Relaxed structures from a DFT study of atomic H adsorbed on α-cristobalite SiO2(101) with 4.9 NH2 per nm²

They can include metastable forms and reference structures, such as a clean host or a free molecule. Learned potentials proposed many of the starting structures, and made any amorphous part.

A slab (H25N8O56Si32, net moment 1 μB), relaxed in r2SCAN+rVV10 with the first 40 atoms held:
121
Lattice="12.8567 0 0 -2.0524 12.6918 0 0 0 26" pbc="T T F"
H 7.08 2.814 5
H 3.353 5.987 5
H -0.375 9.16 5
H 8.755 12.333 5
H 1.73 0.184 5.474
H 10.859 3.357 5.474
H 7.132 6.53 5.474
H 3.405 9.703 5.474
O 5.86 1.102 6.332
O 2.133 4.275 6.332
O 11.262 7.448 6.332
O 7.535 10.621 6.332
Si 6.589 2.542 6.355
Si 2.862 5.715 6.355
Si -0.866 8.888 6.355
Si 8.264 12.061 6.355
Si 2.254 0.294 6.843
O 9.267 0.518 6.773
Si 11.383 3.467 6.843
O 5.539 3.691 6.773
Si 7.656 6.64 6.843
O 1.812 6.864 6.773
Si 3.929 9.813 6.843
O 10.941 10.037 6.773
O 0 2.816 6.898
O 9.129 5.989 6.898
O 5.402 9.162 6.898
O 1.675 12.335 6.898
Si 5.232 0.017 7.345
O 2.383 1.84 7.29
Si 1.505 3.19 7.345
O 11.512 5.013 7.29
Si 10.634 6.363 7.345
O 7.785 8.186 7.29
Si 6.907 9.536 7.345
O 4.058 11.358 7.29
O 7.806 2.577 7.414
O 4.078 5.75 7.414
O 0.351 8.923 7.414
O 9.48 12.096 7.414
Si 9.101 1.718 7.85
Si 1.652 8.067 7.849
O 10.408 2.67 7.865
Si 5.377 4.891 7.852
O 6.68 5.848 7.865
O 2.955 9.021 7.863
Si 10.778 11.239 7.851
O -0.774 12.191 7.867
O 5.265 0.646 8.827
O 1.51 3.807 8.839
O 10.692 7 8.827
O 6.935 10.178 8.822
O 8.87 1.144 9.34
O 1.469 7.494 9.345
O 5.192 4.322 9.353
O 10.567 10.666 9.351
Si 4.652 0.438 10.302
Si 0.926 3.565 10.324
O 9.353 5.256 10.254
Si 10.075 6.697 10.278
O 5.515 8.54 10.307
Si 6.286 9.958 10.274
O 1.79 11.729 10.338
O 0.148 2.146 10.359
O 3.655 1.663 10.628
O 8.986 7.864 10.607
O 5.291 11.164 10.628
O -0.09 4.762 10.714
Si 9.454 1.3 10.841
O 10.922 0.638 10.915
Si 5.733 4.512 10.866
Si 2 7.699 10.86
Si -1.717 10.82 10.858
O 7.21 3.883 11.037
O 3.466 7.045 11.047
O -0.25 10.179 10.98
O 9.592 2.855 11.272
O 5.85 6.075 11.269
O 2.133 9.257 11.266
O -1.634 12.359 11.335
O 5.843 0.45 11.394
Si 12.419 1.044 11.396
O 2.121 3.604 11.409
Si 8.75 4.236 11.369
O 11.22 6.775 11.415
Si 4.998 7.445 11.388
O 7.511 9.952 11.353
Si 1.266 10.619 11.397
Si 8.816 9.073 11.647
Si 3.445 2.757 11.813
Si -0.302 5.931 11.818
O 0.963 6.941 11.836
O 10.123 9.975 11.83
Si 5.096 12.275 11.809
O 8.464 0.528 11.861
O 4.735 3.74 11.875
N 8.896 5.014 12.899
N 5.336 8.105 12.94
N 12.555 1.671 12.978
N 1.471 11.256 12.959
H 5.07 9.08 13.091
H 1.278 12.244 13.104
H 12.055 2.535 13.161
H 8.703 7.221 13.191
N 8.396 8.214 13.203
N 3.211 2.006 13.319
H 9.844 4.983 13.275
N -0.606 5.221 13.344
H 7.348 8.186 13.271
N 4.866 11.507 13.307
H 2.255 1.933 13.645
H 8.266 4.678 13.619
H 3.901 11.4 13.602
H 12.38 1.023 13.737
H 0.136 4.627 13.699
H 5.034 7.561 13.74
H 1.138 10.718 13.748
H 3.852 2.179 14.076
H -0.864 5.869 14.082
H 8.765 8.649 14.065
H 5.467 11.742 14.082

A slab (H25N8O56Si32, net moment 1 μB), relaxed in r2SCAN+rVV10 with the first 40 atoms held:
121
Lattice="12.8567 0 0 -2.0524 12.6918 0 0 0 26" pbc="T T F"
H 7.08 2.814 5
H 3.353 5.987 5
H -0.375 9.16 5
H 8.755 12.333 5
H 1.73 0.184 5.474
H 10.859 3.357 5.474
H 7.132 6.53 5.474
H 3.405 9.703 5.474
O 5.86 1.102 6.332
O 2.133 4.275 6.332
O 11.262 7.448 6.332
O 7.535 10.621 6.332
Si 6.589 2.542 6.355
Si 2.862 5.715 6.355
Si -0.866 8.888 6.355
Si 8.264 12.061 6.355
Si 2.254 0.294 6.843
O 9.267 0.518 6.773
Si 11.383 3.467 6.843
O 5.539 3.691 6.773
Si 7.656 6.64 6.843
O 1.812 6.864 6.773
Si 3.929 9.813 6.843
O 10.941 10.037 6.773
O 0 2.816 6.898
O 9.129 5.989 6.898
O 5.402 9.162 6.898
O 1.675 12.335 6.898
Si 5.232 0.017 7.345
O 2.383 1.84 7.29
Si 1.505 3.19 7.345
O 11.512 5.013 7.29
Si 10.634 6.363 7.345
O 7.785 8.186 7.29
Si 6.907 9.536 7.345
O 4.058 11.358 7.29
O 7.806 2.577 7.414
O 4.078 5.75 7.414
O 0.351 8.923 7.414
O 9.48 12.096 7.414
Si 5.379 4.894 7.849
Si 9.105 1.718 7.852
O 10.408 2.675 7.865
O 6.682 5.848 7.863
Si 1.649 8.066 7.851
O 2.953 9.018 7.867
Si 10.776 11.238 7.85
O -0.774 12.188 7.864
O 5.237 0.632 8.84
O 1.562 3.827 8.827
O 10.661 7.005 8.822
O 6.938 10.166 8.827
O 5.197 4.322 9.345
O 10.545 10.668 9.342
O 8.921 1.15 9.353
O 1.439 7.492 9.351
Si 4.65 0.397 10.324
O 0.219 2.088 10.255
Si 0.943 3.529 10.277
O 9.235 5.374 10.311
Si 10.01 6.79 10.274
O 5.511 8.563 10.341
Si 6.323 9.962 10.301
O 1.814 11.674 10.364
O -0.145 4.697 10.604
O 9.018 7.999 10.624
O 5.328 11.189 10.626
O 3.638 1.6 10.707
Si -1.731 10.825 10.844
Si 9.458 1.344 10.868
Si 5.724 4.531 10.862
Si 2.009 7.649 10.858
O -0.264 10.161 10.921
O 10.935 0.715 11.043
O 3.476 7.008 10.986
O 7.189 3.875 11.054
O 9.574 2.908 11.268
O 5.86 6.089 11.264
O 2.093 9.19 11.329
O -1.592 12.379 11.276
O 5.843 0.437 11.412
Si 12.475 1.069 11.372
O 2.087 3.606 11.415
Si 8.721 4.276 11.39
O 11.235 6.783 11.353
Si 4.991 7.451 11.399
O 7.514 9.975 11.394
Si 1.236 10.565 11.398
Si -0.316 5.905 11.645
Si 3.422 2.764 11.816
O 4.684 3.779 11.838
O 0.99 6.808 11.831
Si 8.819 9.108 11.808
Si 5.116 12.283 11.812
O 8.458 0.575 11.875
O 10.134 10.054 11.864
N -0.237 1.853 12.899
N 9.061 4.935 12.943
N 5.198 8.086 12.962
N 1.378 11.181 12.984
H 8.796 5.909 13.095
H 5.011 9.075 13.107
H -0.43 4.052 13.191
N -0.739 5.046 13.2
H 0.878 12.043 13.176
H 0.711 1.825 13.275
N 3.124 2.043 13.339
H 11.07 5.016 13.264
N 8.588 8.335 13.302
N 4.883 11.531 13.318
H 11.99 1.516 13.621
H 7.623 8.229 13.598
H 3.928 11.457 13.645
H 3.872 1.448 13.681
H 8.761 4.391 13.744
H 1.203 10.527 13.738
H 4.866 7.55 13.752
H 2.88 2.688 14.085
H -0.375 5.483 14.063
H 9.19 8.565 14.079
H 5.525 11.707 14.074

A slab (H25N8O56Si32, net moment 1 μB), relaxed in r2SCAN+rVV10 with the first 40 atoms held:
121
Lattice="12.8567 0 0 -2.0524 12.6918 0 0 0 26" pbc="T T F"
H 7.08 2.814 5
H 3.353 5.987 5
H -0.375 9.16 5
H 8.755 12.333 5
H 1.73 0.184 5.474
H 10.859 3.357 5.474
H 7.132 6.53 5.474
H 3.405 9.703 5.474
O 5.86 1.102 6.332
O 2.133 4.275 6.332
O 11.262 7.448 6.332
O 7.535 10.621 6.332
Si 6.589 2.542 6.355
Si 2.862 5.715 6.355
Si -0.866 8.888 6.355
Si 8.264 12.061 6.355
Si 2.254 0.294 6.843
O 9.267 0.518 6.773
Si 11.383 3.467 6.843
O 5.539 3.691 6.773
Si 7.656 6.64 6.843
O 1.812 6.864 6.773
Si 3.929 9.813 6.843
O 10.941 10.037 6.773
O 0 2.816 6.898
O 9.129 5.989 6.898
O 5.402 9.162 6.898
O 1.675 12.335 6.898
Si 5.232 0.017 7.345
O 2.383 1.84 7.29
Si 1.505 3.19 7.345
O 11.512 5.013 7.29
Si 10.634 6.363 7.345
O 7.785 8.186 7.29
Si 6.907 9.536 7.345
O 4.058 11.358 7.29
O 7.806 2.577 7.414
O 4.078 5.75 7.414
O 0.351 8.923 7.414
O 9.48 12.096 7.414
Si 10.776 11.238 7.845
Si 9.106 1.72 7.851
O 10.413 2.671 7.866
Si 5.376 4.894 7.85
O 6.681 5.846 7.864
Si 1.649 8.064 7.853
O 2.951 9.019 7.864
O -0.777 12.194 7.868
O 5.233 0.631 8.842
O 1.571 3.835 8.817
O 10.663 6.991 8.829
O 6.936 10.17 8.825
O 5.172 4.322 9.345
O 1.441 7.488 9.348
O 10.545 10.679 9.342
O 8.935 1.155 9.357
Si 4.648 0.382 10.325
O 0.187 2.175 10.29
Si 0.942 3.623 10.272
O 9.244 5.369 10.331
Si 10.05 6.771 10.303
O 5.531 8.538 10.331
Si 6.331 9.944 10.302
O 1.808 11.663 10.357
O -0.114 4.792 10.578
O 9.053 7.99 10.646
O 5.327 11.16 10.643
O 3.621 1.575 10.712
Si -1.723 10.808 10.839
Si 9.438 1.359 10.881
Si 5.728 4.51 10.854
Si 2.009 7.632 10.859
O -0.256 10.161 10.917
O 7.192 3.846 10.993
O 3.484 6.996 10.968
O 10.933 0.737 11.074
Si 12.481 1.051 11.28
O 9.567 2.909 11.301
O 5.859 6.063 11.279
O 2.121 9.184 11.308
O -1.578 12.387 11.261
O 5.839 0.414 11.413
O 2.107 3.638 11.388
Si 8.703 4.283 11.406
O 11.25 6.767 11.389
Si 4.996 7.432 11.389
O 7.528 9.962 11.386
Si 1.252 10.544 11.391
Si 3.417 2.763 11.794
O 4.701 3.743 11.845
Si -0.305 5.886 11.776
Si 8.835 9.102 11.815
Si 5.112 12.262 11.82
O 8.452 0.558 11.869
O 1.01 6.83 11.855
O 10.139 10.073 11.868
N -0.071 1.756 12.944
N 5.198 8.081 12.949
H -0.358 2.752 13.037
N 8.93 4.936 12.958
N 1.382 11.138 12.989
H 0.956 1.733 13.15
H 8.753 5.927 13.106
H 5 9.068 13.094
N -0.545 5.032 13.242
H 0.752 11.894 13.24
N 3.019 2.047 13.306
N 8.605 8.365 13.328
N 4.889 11.529 13.335
H 11.336 4.983 13.527
H 3.636 1.3 13.612
H 7.638 8.268 13.618
H 12.322 1.228 13.707
H 4.899 7.542 13.749
H 1.335 10.437 13.719
H 3.945 11.506 13.698
H 8.634 4.401 13.763
H 0.031 5.281 14.035
H 2.91 2.69 14.086
H 9.187 8.659 14.098
H 5.565 11.69 14.067

A slab (H25N8O56Si32, net moment 1 μB), relaxed in r2SCAN+rVV10 with the first 40 atoms held:
121
Lattice="12.8567 0 0 -2.0524 12.6918 0 0 0 26" pbc="T T F"
H 7.08 2.814 5
H 3.353 5.987 5
H -0.375 9.16 5
H 8.755 12.333 5
H 1.73 0.184 5.474
H 10.859 3.357 5.474
H 7.132 6.53 5.474
H 3.405 9.703 5.474
O 5.86 1.102 6.332
O 2.133 4.275 6.332
O 11.262 7.448 6.332
O 7.535 10.621 6.332
Si 6.589 2.542 6.355
Si 2.862 5.715 6.355
Si -0.866 8.888 6.355
Si 8.264 12.061 6.355
Si 2.254 0.294 6.843
O 9.267 0.518 6.773
Si 11.383 3.467 6.843
O 5.539 3.691 6.773
Si 7.656 6.64 6.843
O 1.812 6.864 6.773
Si 3.929 9.813 6.843
O 10.941 10.037 6.773
O 0 2.816 6.898
O 9.129 5.989 6.898
O 5.402 9.162 6.898
O 1.675 12.335 6.898
Si 5.232 0.017 7.345
O 2.383 1.84 7.29
Si 1.505 3.19 7.345
O 11.512 5.013 7.29
Si 10.634 6.363 7.345
O 7.785 8.186 7.29
Si 6.907 9.536 7.345
O 4.058 11.358 7.29
O 7.806 2.577 7.414
O 4.078 5.75 7.414
O 0.351 8.923 7.414
O 9.48 12.096 7.414
Si 9.103 1.719 7.852
O 10.408 2.672 7.866
Si 5.376 4.892 7.851
O 6.681 5.846 7.865
Si 1.649 8.065 7.851
O 2.954 9.018 7.865
Si 10.778 11.238 7.851
O -0.774 12.191 7.865
O 5.268 0.654 8.824
O 1.538 3.827 8.824
O 10.668 7 8.824
O 6.942 10.172 8.825
O 8.899 1.154 9.353
O 5.172 4.328 9.353
O 1.446 7.496 9.35
O 10.573 10.674 9.351
Si 4.661 0.427 10.296
O 0.154 2.182 10.33
Si 0.934 3.599 10.297
O 9.285 5.352 10.328
Si 10.063 6.771 10.297
O 5.554 8.526 10.327
Si 6.335 9.943 10.296
O 1.824 11.704 10.326
O 3.642 1.632 10.635
O -0.087 4.802 10.639
O 9.041 7.972 10.637
O 5.313 11.145 10.635
Si 9.462 1.326 10.86
Si 5.735 4.5 10.86
Si 2.008 7.674 10.857
Si -1.721 10.847 10.858
O 10.935 0.683 10.986
O 7.209 3.857 10.984
O 3.481 7.03 10.989
O -0.248 10.202 10.982
O 9.57 2.879 11.3
O 5.845 6.054 11.299
O 2.119 9.23 11.283
O -1.61 12.399 11.298
O 5.856 0.445 11.383
Si 12.456 1.089 11.388
O 2.132 3.622 11.382
Si 8.729 4.261 11.388
O 11.26 6.794 11.382
Si 5.002 7.434 11.387
O 7.53 9.963 11.383
Si 1.273 10.609 11.382
Si 3.438 2.754 11.793
Si -0.29 5.928 11.794
Si 8.839 9.097 11.793
Si 5.111 12.268 11.793
O 8.468 0.538 11.871
O 4.743 3.714 11.872
O 1.014 6.891 11.87
O 10.143 10.059 11.869
N -0.183 1.747 12.949
N 8.946 4.921 12.948
N 5.227 8.094 12.948
N 1.492 11.263 12.945
H -0.369 2.739 13.074
H 8.762 5.913 13.072
H 5.053 9.088 13.081
H 1.309 12.255 13.074
N 3.186 2.005 13.305
N -0.538 5.185 13.309
N 8.593 8.352 13.308
N 4.864 11.517 13.305
H 2.211 1.906 13.569
H 11.345 5.087 13.577
H 7.621 8.257 13.579
H 3.89 11.407 13.567
H 12.312 1.228 13.736
H 8.584 4.403 13.736
H 4.892 7.573 13.745
H 1.136 10.74 13.732
H 2.683 8.576 13.925
H 3.753 2.29 14.088
H 0.032 5.474 14.089
H 9.168 8.634 14.086
H 5.426 11.808 14.089

A slab (H24N8O56Si32), relaxed in r2SCAN+rVV10 with the first 40 atoms held:
120
Lattice="12.8567 0 0 -2.0524 12.6918 0 0 0 26" pbc="T T F"
H 7.08 2.814 5
H 3.353 5.987 5
H -0.375 9.16 5
H 8.755 12.333 5
H 1.73 0.184 5.474
H 10.859 3.357 5.474
H 7.132 6.53 5.474
H 3.405 9.703 5.474
O 5.86 1.102 6.332
O 2.133 4.275 6.332
O 11.262 7.448 6.332
O 7.535 10.621 6.332
Si 6.589 2.542 6.355
Si 2.862 5.715 6.355
Si -0.866 8.888 6.355
Si 8.264 12.061 6.355
Si 2.254 0.294 6.843
O 9.267 0.518 6.773
Si 11.383 3.467 6.843
O 5.539 3.691 6.773
Si 7.656 6.64 6.843
O 1.812 6.864 6.773
Si 3.929 9.813 6.843
O 10.941 10.037 6.773
O 0 2.816 6.898
O 9.129 5.989 6.898
O 5.402 9.162 6.898
O 1.675 12.335 6.898
Si 5.232 0.017 7.345
O 2.383 1.84 7.29
Si 1.505 3.19 7.345
O 11.512 5.013 7.29
Si 10.634 6.363 7.345
O 7.785 8.186 7.29
Si 6.907 9.536 7.345
O 4.058 11.358 7.29
O 7.806 2.577 7.414
O 4.078 5.75 7.414
O 0.351 8.923 7.414
O 9.48 12.096 7.414
Si 9.101 1.717 7.845
Si 1.649 8.068 7.845
O 10.408 2.669 7.866
Si 5.378 4.892 7.854
O 6.681 5.847 7.865
O 2.954 9.019 7.865
Si 10.778 11.238 7.851
O -0.775 12.193 7.864
O 5.271 0.655 8.824
O 1.525 3.817 8.835
O 10.679 6.983 8.835
O 6.944 10.173 8.823
O 8.87 1.118 9.325
O 1.437 7.498 9.339
O 10.577 10.67 9.348
O 5.198 4.328 9.36
Si 4.669 0.424 10.297
O 0.155 2.147 10.329
Si 0.935 3.562 10.31
O 9.333 5.317 10.334
Si 10.065 6.759 10.31
O 5.565 8.538 10.339
Si 6.345 9.956 10.3
O 1.827 11.705 10.324
O 3.653 1.631 10.638
O 9.051 7.962 10.643
O 5.322 11.16 10.629
O -0.085 4.75 10.708
Si 9.466 1.298 10.815
Si 2.013 7.685 10.836
O 10.933 0.631 10.901
Si 5.739 4.514 10.875
Si -1.717 10.816 10.858
O 3.48 7.029 10.951
O -0.238 10.182 10.969
O 7.212 3.878 11.05
O 9.615 2.86 11.195
O 5.834 6.066 11.31
O 2.137 9.236 11.276
O -1.598 12.372 11.309
O 5.86 0.445 11.389
Si 12.435 1.037 11.358
O 2.124 3.591 11.404
Si 8.755 4.228 11.386
O 11.255 6.793 11.418
Si 4.99 7.447 11.387
O 7.545 9.997 11.38
Si 1.277 10.605 11.377
Si 3.449 2.743 11.802
Si -0.286 5.932 11.795
O 1.005 6.91 11.838
Si 8.822 9.089 11.805
Si 5.122 12.276 11.794
O 8.479 0.548 11.858
O 4.74 3.719 11.875
O 10.149 10.028 11.857
N 12.56 1.685 12.943
N 5.158 8.108 12.948
N 1.481 11.259 12.941
N 8.903 4.846 12.97
H 12.061 2.557 13.088
H 4.97 9.1 13.072
H 1.287 12.25 13.063
N 3.199 2.003 13.317
H 9.844 4.841 13.348
N -0.57 5.209 13.33
N 8.483 8.433 13.332
N 4.872 11.537 13.306
H 7.488 8.258 13.455
H 2.236 1.926 13.619
H 8.98 7.584 13.571
H 3.91 11.461 13.611
H 12.322 1.048 13.693
H 8.251 4.504 13.66
H 0.189 4.621 13.655
H 4.814 7.585 13.739
H 1.111 10.739 13.723
H 3.82 2.204 14.084
H -0.797 5.859 14.072
H 5.507 11.709 14.068
